Relaxed point defects in Zr6Ni16Ge7 (Fm-3m)

Each is one defect in a periodic cell, named by the atoms that it adds and removes. Nearby atoms may have rearranged, and its site needn't be the most stable one. Unless it was free, the lattice is the bulk crystal's, which may come from another functional.

One interstitial H atom (Ge7HNi16Zr6), relaxed in r2SCAN with the lattice free:
30
Lattice="5.7839 0 -5.7839 -5.7839 -5.7839 0 0 5.7839 -5.7839" pbc="T T T"
Ni 1.945 1.956 -9.619
Ni 3.817 3.828 -9.619
Zr -0.011 0 -9.151
Ge 2.881 0 -8.684
Ge 5.773 2.892 -8.684
Ni 3.817 1.956 -7.748
Ni 1.945 3.828 -7.748
Ni -1.383 -1.372 -7.164
Ni 1.361 -1.372 -7.164
Ni -1.383 1.373 -7.164
Ni 1.361 1.373 -7.164
Zr -0.011 -3.359 -5.792
Ge 2.881 -2.892 -5.792
Zr -3.37 0 -5.792
Ge -0.011 0 -5.792
Zr 3.348 0 -5.792
H 5.773 0 -5.792
Ge 2.881 2.892 -5.792
Zr -0.011 3.359 -5.792
Ni -1.383 -1.372 -4.419
Ni 1.361 -1.372 -4.419
Ni -1.383 1.373 -4.419
Ni 1.361 1.373 -4.419
Ni -1.967 -3.828 -3.836
Ni -3.839 -1.956 -3.836
Ge -0.011 -2.892 -2.9
Ge 2.881 0 -2.9
Zr -0.011 0 -2.432
Ni -3.839 -3.828 -1.964
Ni -1.967 -1.956 -1.964
